Relaxed structures: monolayer MoSSe (Se side down) on CoSi2(110)

The learned potential PET-MAD placed the sheet on the contact. DFT then relaxed the sheet and the contact's outer planes.

The sheet on a slab of the contact (Co40Mo18S18Se18Si80), relaxed in r2SCAN+rVV10:
174
Lattice="-6.4733 0 0 -1.6183 -25.2273 0 0 0 28.0056" pbc="T T F"
Co -1.669 -22.862 7.03
Co -3.894 -19.709 7.03
Co -6.119 -16.555 7.03
Co -1.871 -13.402 7.03
Co -4.096 -10.249 7.03
Co -6.322 -7.095 7.03
Co -2.074 -3.942 7.03
Co -4.299 -0.788 7.03
Si -5.968 -23.651 7.085
Si -3.843 -22.074 7.085
Si -1.72 -20.497 7.085
Si -6.069 -18.92 7.085
Si -3.945 -17.344 7.085
Si -1.821 -15.767 7.085
Si -6.17 -14.19 7.085
Si -4.046 -12.614 7.085
Si -1.922 -11.037 7.085
Si -6.271 -9.46 7.085
Si -4.147 -7.884 7.085
Si -2.023 -6.307 7.085
Si -6.372 -4.73 7.085
Si -4.248 -3.153 7.085
Si -2.124 -1.577 7.085
Si 0 0 7.085
Si -2.731 -23.651 8.882
Co -4.906 -22.862 8.928
Si -7.08 -22.074 8.882
Si -4.956 -20.497 8.882
Co -7.131 -19.709 8.928
Si -2.832 -18.92 8.882
Si -7.181 -17.344 8.882
Co -2.883 -16.555 8.928
Si -5.057 -15.767 8.882
Si -2.933 -14.19 8.882
Co -5.108 -13.402 8.928
Si -0.809 -12.614 8.882
Si -5.158 -11.037 8.882
Co -0.86 -10.249 8.928
Si -3.034 -9.46 8.882
Si -0.91 -7.884 8.882
Co -3.085 -7.095 8.928
Si -5.26 -6.307 8.882
Si -3.135 -4.73 8.882
Co -5.31 -3.942 8.928
Si -1.012 -3.153 8.882
Si -5.361 -1.577 8.882
Co -1.062 -0.788 8.928
Si -3.237 0 8.882
Si -5.968 -23.651 10.774
Co -1.669 -22.862 10.775
Si -3.843 -22.074 10.774
Si -1.72 -20.497 10.774
Co -3.894 -19.709 10.775
Si -6.069 -18.92 10.774
Si -3.945 -17.344 10.774
Co -6.119 -16.555 10.775
Si -1.821 -15.767 10.774
Si -6.17 -14.19 10.774
Co -1.871 -13.402 10.775
Si -4.046 -12.614 10.774
Si -1.922 -11.037 10.774
Co -4.096 -10.249 10.775
Si -6.271 -9.46 10.774
Si -4.147 -7.884 10.774
Co -6.322 -7.095 10.775
Si -2.023 -6.307 10.774
Si -6.372 -4.73 10.774
Co -2.074 -3.942 10.775
Si -4.248 -3.153 10.774
Si -2.124 -1.577 10.774
Co -4.299 -0.788 10.775
Si 0 0 10.774
Si -2.731 -23.651 12.642
Si -7.08 -22.074 12.642
Si -4.956 -20.497 12.642
Si -2.832 -18.92 12.642
Si -7.181 -17.344 12.642
Si -5.057 -15.767 12.642
Si -2.933 -14.19 12.642
Si -0.809 -12.614 12.642
Si -5.158 -11.037 12.642
Si -3.034 -9.46 12.642
Si -0.91 -7.884 12.642
Si -5.26 -6.307 12.642
Si -3.135 -4.73 12.642
Si -1.012 -3.153 12.642
Si -5.361 -1.577 12.642
Si -3.237 0 12.642
Co -4.906 -22.862 12.664
Co -7.131 -19.709 12.664
Co -2.883 -16.555 12.664
Co -5.108 -13.402 12.664
Co -0.86 -10.249 12.664
Co -3.085 -7.095 12.664
Co -5.31 -3.942 12.664
Co -1.062 -0.788 12.664
Si -2.015 -6.221 14.35
Si -7.99 -25.183 14.403
Si -5.954 -23.741 14.385
Si -3.754 -22.013 14.417
Si -1.748 -20.572 14.429
Si -6.02 -18.856 14.419
Si -4.005 -17.422 14.415
Si -1.766 -15.692 14.41
Si -6.219 -14.249 14.428
Si -4.023 -12.551 14.436
Si -2.01 -11.104 14.415
Si -6.28 -9.376 14.391
Si -4.25 -7.929 14.396
Si -6.427 -4.783 14.371
Si -4.199 -3.094 14.372
Si -2.13 -1.661 14.352
Co -1.606 -22.909 14.519
Co -3.889 -19.73 14.475
Co -6.124 -16.556 14.493
Co -1.878 -13.388 14.484
Co -4.146 -10.211 14.518
Co -6.399 -7.061 14.629
Co -2.075 -3.937 14.601
Co -4.215 -0.815 14.621
Se -5.28 -3.855 16.899
Se -2.038 -3.858 16.922
Se -6.761 -6.811 17.011
Se -3.566 -6.775 17.021
Se -3.789 -0.906 16.985
Se -0.522 -0.915 16.994
Se -7.019 -23.257 17.268
Se -3.755 -23.269 17.276
Se -5.153 -9.645 17.309
Se -1.947 -9.605 17.287
Se -5.325 -20.494 17.576
Se -2.087 -20.487 17.602
Se -6.834 -12.367 17.564
Se -3.6 -12.378 17.604
Se -5.243 -15.084 17.744
Se -6.906 -17.779 17.757
Se -3.66 -17.779 17.765
Se -2.017 -15.083 17.761
Mo -1.957 -5.722 18.65
Mo -3.68 -2.884 18.608
Mo -0.436 -2.889 18.603
Mo -5.197 -5.713 18.655
Mo -5.378 -0.068 18.765
Mo -2.136 -0.074 18.753
Mo -6.793 -8.528 18.887
Mo -3.558 -8.512 18.893
Mo -5.364 -22.514 19.063
Mo -2.131 -22.511 19.076
Mo -5.209 -11.312 19.199
Mo -1.968 -11.298 19.181
Mo -6.932 -19.721 19.357
Mo -3.704 -19.72 19.355
Mo -6.859 -14.099 19.401
Mo -3.624 -14.108 19.422
Mo -5.28 -16.911 19.474
Mo -2.04 -16.913 19.485
S -5.275 -3.814 20.126
S -2.036 -3.82 20.116
S -6.806 -6.544 20.23
S -3.571 -6.53 20.238
S -3.74 -1.094 20.207
S -0.505 -1.101 20.214
S -6.986 -23.593 20.48
S -3.752 -23.602 20.479
S -5.18 -9.297 20.507
S -1.944 -9.291 20.502
S -5.326 -20.8 20.783
S -2.094 -20.791 20.788
S -6.84 -12.121 20.785
S -3.59 -12.118 20.793
S -6.901 -17.909 20.971
S -3.672 -17.908 20.969
S -5.257 -15.002 20.964
S -2.006 -14.999 20.968

The sheet on a slab of the contact (Co48Mo18S18Se18Si96), relaxed in r2SCAN+rVV10:
198
Lattice="-6.4733 0 0 -1.6183 -25.2273 0 0 0 29.8889" pbc="T T F"
Co -4.906 -22.862 7.019
Co -7.131 -19.709 7.019
Co -2.883 -16.555 7.019
Co -5.108 -13.402 7.019
Co -0.86 -10.249 7.019
Co -3.085 -7.095 7.019
Co -5.31 -3.942 7.019
Co -1.062 -0.788 7.019
Si -2.731 -23.651 7.092
Si -7.08 -22.074 7.092
Si -4.956 -20.497 7.092
Si -2.832 -18.92 7.092
Si -7.181 -17.344 7.092
Si -5.057 -15.767 7.092
Si -2.933 -14.19 7.092
Si -0.809 -12.614 7.092
Si -5.158 -11.037 7.092
Si -3.034 -9.46 7.092
Si -0.91 -7.884 7.092
Si -5.26 -6.307 7.092
Si -3.135 -4.73 7.092
Si -1.012 -3.153 7.092
Si -5.361 -1.577 7.092
Si -3.237 0 7.092
Si -5.968 -23.651 8.875
Co -1.669 -22.862 8.927
Si -3.843 -22.074 8.875
Si -1.72 -20.497 8.875
Co -3.894 -19.709 8.927
Si -6.069 -18.92 8.875
Si -3.945 -17.344 8.875
Co -6.119 -16.555 8.927
Si -1.821 -15.767 8.875
Si -6.17 -14.19 8.875
Co -1.871 -13.402 8.927
Si -4.046 -12.614 8.875
Si -1.922 -11.037 8.875
Co -4.096 -10.249 8.927
Si -6.271 -9.46 8.875
Si -4.147 -7.884 8.875
Co -6.322 -7.095 8.927
Si -2.023 -6.307 8.875
Si -6.372 -4.73 8.875
Co -2.074 -3.942 8.927
Si -4.248 -3.153 8.875
Si -2.124 -1.577 8.875
Co -4.299 -0.788 8.927
Si 0 0 8.875
Si -2.731 -23.651 10.79
Co -4.906 -22.862 10.759
Si -7.08 -22.074 10.79
Si -4.956 -20.497 10.79
Co -7.131 -19.709 10.759
Si -2.832 -18.92 10.79
Si -7.181 -17.344 10.79
Co -2.883 -16.555 10.759
Si -5.057 -15.767 10.79
Si -2.933 -14.19 10.79
Co -5.108 -13.402 10.759
Si -0.809 -12.614 10.79
Si -5.158 -11.037 10.79
Co -0.86 -10.249 10.759
Si -3.034 -9.46 10.79
Si -0.91 -7.884 10.79
Co -3.085 -7.095 10.759
Si -5.26 -6.307 10.79
Si -3.135 -4.73 10.79
Co -5.31 -3.942 10.759
Si -1.012 -3.153 10.79
Si -5.361 -1.577 10.79
Co -1.062 -0.788 10.759
Si -3.237 0 10.79
Si -5.968 -23.651 12.628
Si -3.843 -22.074 12.628
Si -1.72 -20.497 12.628
Si -6.069 -18.92 12.628
Si -3.945 -17.344 12.628
Si -1.821 -15.767 12.628
Si -6.17 -14.19 12.628
Si -4.046 -12.614 12.628
Si -1.922 -11.037 12.628
Si -6.271 -9.46 12.628
Si -4.147 -7.884 12.628
Si -2.023 -6.307 12.628
Si -6.372 -4.73 12.628
Si -4.248 -3.153 12.628
Si -2.124 -1.577 12.628
Si 0 0 12.628
Co -1.669 -22.862 12.666
Co -3.894 -19.709 12.666
Co -6.119 -16.555 12.666
Co -1.871 -13.402 12.666
Co -4.096 -10.249 12.666
Co -6.322 -7.095 12.666
Co -2.074 -3.942 12.666
Co -4.299 -0.788 12.666
Si -2.731 -23.651 14.527
Co -4.906 -22.862 14.524
Si -7.08 -22.074 14.527
Si -4.956 -20.497 14.527
Co -7.131 -19.709 14.524
Si -2.832 -18.92 14.527
Si -7.181 -17.344 14.527
Co -2.883 -16.555 14.524
Si -5.057 -15.767 14.527
Si -2.933 -14.19 14.527
Co -5.108 -13.402 14.524
Si -0.809 -12.614 14.527
Si -5.158 -11.037 14.527
Co -0.86 -10.249 14.524
Si -3.034 -9.46 14.527
Si -0.91 -7.884 14.527
Co -3.085 -7.095 14.524
Si -5.26 -6.307 14.527
Si -3.135 -4.73 14.527
Co -5.31 -3.942 14.524
Si -1.012 -3.153 14.527
Si -5.361 -1.577 14.527
Co -1.062 -0.788 14.524
Si -3.237 0 14.527
Si -2.019 -6.23 16.223
Si -6.425 -4.783 16.239
Si -4.203 -3.096 16.243
Si -2.13 -1.654 16.221
Si -7.996 -25.183 16.273
Si -5.948 -23.726 16.256
Si -3.765 -22.015 16.288
Si -1.739 -20.555 16.296
Si -6.035 -18.864 16.291
Si -3.991 -17.408 16.285
Si -1.78 -15.705 16.281
Si -6.205 -14.24 16.299
Si -4.032 -12.568 16.306
Si -1.999 -11.099 16.288
Si -6.287 -9.392 16.265
Si -4.245 -7.929 16.269
Co -1.609 -22.907 16.413
Co -3.893 -19.727 16.368
Co -6.124 -16.555 16.388
Co -1.874 -13.39 16.378
Co -4.144 -10.212 16.407
Co -6.397 -7.059 16.518
Co -2.076 -3.938 16.488
Co -4.219 -0.816 16.51
Se -5.285 -3.857 18.796
Se -2.043 -3.86 18.808
Se -6.765 -6.811 18.897
Se -3.572 -6.775 18.917
Se -3.795 -0.907 18.872
Se -0.526 -0.918 18.891
Se -7.03 -23.257 19.16
Se -3.757 -23.273 19.173
Se -5.151 -9.646 19.196
Se -1.949 -9.607 19.183
Se -5.327 -20.496 19.472
Se -2.096 -20.49 19.498
Se -6.835 -12.369 19.46
Se -3.596 -12.378 19.494
Se -5.245 -15.087 19.64
Se -6.907 -17.781 19.651
Se -3.665 -17.783 19.661
Se -2.016 -15.083 19.653
Mo -5.202 -5.713 20.548
Mo -1.963 -5.723 20.537
Mo -3.688 -2.887 20.495
Mo -0.441 -2.89 20.496
Mo -2.14 -0.078 20.646
Mo -5.386 -0.071 20.655
Mo -6.793 -8.529 20.774
Mo -3.559 -8.511 20.786
Mo -5.37 -22.518 20.955
Mo -2.137 -22.515 20.973
Mo -5.208 -11.313 21.088
Mo -1.967 -11.297 21.076
Mo -6.937 -19.724 21.25
Mo -3.708 -19.722 21.254
Mo -6.859 -14.1 21.297
Mo -3.625 -14.109 21.313
Mo -5.281 -16.913 21.37
Mo -2.042 -16.915 21.377
S -5.281 -3.815 22.02
S -2.044 -3.822 22.003
S -6.812 -6.546 22.117
S -3.575 -6.53 22.131
S -3.748 -1.099 22.096
S -0.511 -1.105 22.109
S -6.991 -23.598 22.373
S -3.76 -23.607 22.374
S -5.182 -9.297 22.396
S -1.944 -9.289 22.395
S -5.333 -20.806 22.676
S -2.097 -20.793 22.684
S -6.837 -12.12 22.679
S -3.59 -12.119 22.684
S -6.905 -17.912 22.864
S -3.674 -17.909 22.866
S -5.256 -15.002 22.858
S -2.008 -15.001 22.861
